Relaxed structures: P63/mmc Mg(0001) on P-6m2 MoP(10-10)

6 cells of Mg(0001) on 5 of MoP(10-10), with [11-20] along [0001]; the film is strained by +1.2% and −1.1% in the plane and +0.1% along its normal. The learned potential PET-MAD placed the film on the substrate, for up to three pairs of terminations. DFT then relaxed up to 6 Å on each side of the interface, with the rest of the substrate held and the rest of the film rigid, and the same atoms of each slab alone.

The interface (Mg30Mo25P25), relaxed in r2SCAN+rVV10:
80
Lattice="3.18 0 0 0 16.1461 0 0 0 38.4" pbc="T T F"
Mo 3.179 3.227 7.041
Mo 3.179 6.456 7.041
Mo 3.179 9.686 7.041
Mo 3.179 12.915 7.041
Mo 3.179 16.144 7.041
P 1.589 1.611 7.745
P 1.589 4.84 7.745
P 1.589 8.069 7.745
P 1.589 11.299 7.745
P 1.589 14.528 7.745
Mo 3.179 1.614 9.649
Mo 3.179 4.843 9.649
Mo 3.179 8.072 9.649
Mo 3.179 11.301 9.649
Mo 3.179 14.53 9.649
P 1.587 0 10.574
P 1.587 3.23 10.574
P 1.587 6.459 10.574
P 1.587 9.688 10.574
P 1.587 12.917 10.574
Mo 0 0 12.441
Mo 0 3.229 12.441
Mo 0 6.458 12.441
Mo 0 9.688 12.441
Mo 0 12.917 12.441
P 1.59 1.615 13.373
P 1.59 4.844 13.373
P 1.59 8.073 13.373
P 1.59 11.302 13.373
P 1.59 14.531 13.373
Mo 0 1.634 15.224
Mo 0 4.838 15.236
Mo 0 8.077 15.227
Mo 0 11.306 15.24
Mo 0 14.511 15.224
P 1.59 -0.001 16.095
P 1.59 3.235 16.196
P 1.59 6.46 16.154
P 1.59 9.688 16.17
P 1.59 12.91 16.197
Mo 0 0.003 17.918
Mo 0 3.21 18.02
Mo 0 6.451 17.979
Mo 0 9.69 17.996
Mo 0 12.941 18.02
P 1.59 1.525 19.035
P 1.59 4.858 19.046
P 1.59 14.626 19.028
P 1.59 8.061 19.061
P 1.59 11.296 19.059
Mg 3.178 0.051 20.814
Mg 1.59 3.002 21.037
Mg 0 5.646 20.975
Mg 0 10.656 21.021
Mg 1.59 13.231 21.078
Mg 1.591 8.146 21.521
Mg 3.18 1.938 23.596
Mg 1.59 4.638 23.642
Mg 1.589 15.406 23.551
Mg 1.59 10.069 23.718
Mg 3.179 12.718 23.663
Mg 0 7.268 23.809
Mg 0 0.111 26.233
Mg 1.59 2.802 26.233
Mg 0 5.493 26.233
Mg 1.59 8.184 26.233
Mg 0 10.875 26.233
Mg 1.59 13.566 26.233
Mg 3.179 1.934 28.828
Mg 1.589 4.625 28.828
Mg 3.179 7.316 28.828
Mg 1.589 10.007 28.828
Mg 3.179 12.698 28.828
Mg 1.589 15.389 28.828
Mg 3.179 0.111 31.445
Mg 1.589 2.802 31.445
Mg 3.179 5.493 31.445
Mg 1.589 8.184 31.445
Mg 3.179 10.875 31.445
Mg 1.589 13.566 31.445

The strained slab of P63/mmc Mg(0001) alone (Mg30), relaxed in r2SCAN+rVV10:
30
Lattice="3.18 0 0 0 16.1461 0 0 0 24" pbc="T T F"
Mg 3.175 0.107 6.796
Mg 1.587 2.798 6.794
Mg 3.175 5.487 6.793
Mg 1.586 8.178 6.796
Mg 3.176 10.87 6.79
Mg 1.585 13.561 6.797
Mg 0.002 1.938 9.409
Mg 1.591 4.628 9.409
Mg 3.179 7.318 9.411
Mg 1.587 10.009 9.406
Mg 3.177 12.699 9.41
Mg 1.59 15.391 9.409
Mg 3.179 0.102 11.998
Mg 1.589 2.793 11.998
Mg 3.179 5.484 11.998
Mg 1.589 8.175 11.998
Mg 3.179 10.866 11.998
Mg 1.589 13.557 11.998
Mg 3.178 1.925 14.593
Mg 1.588 4.616 14.593
Mg 3.178 7.307 14.593
Mg 1.588 9.998 14.593
Mg 3.178 12.689 14.593
Mg 1.588 15.38 14.593
Mg 3.177 0.102 17.21
Mg 1.587 2.793 17.21
Mg 3.177 5.484 17.21
Mg 1.587 8.175 17.21
Mg 3.177 10.866 17.21
Mg 1.587 13.557 17.21
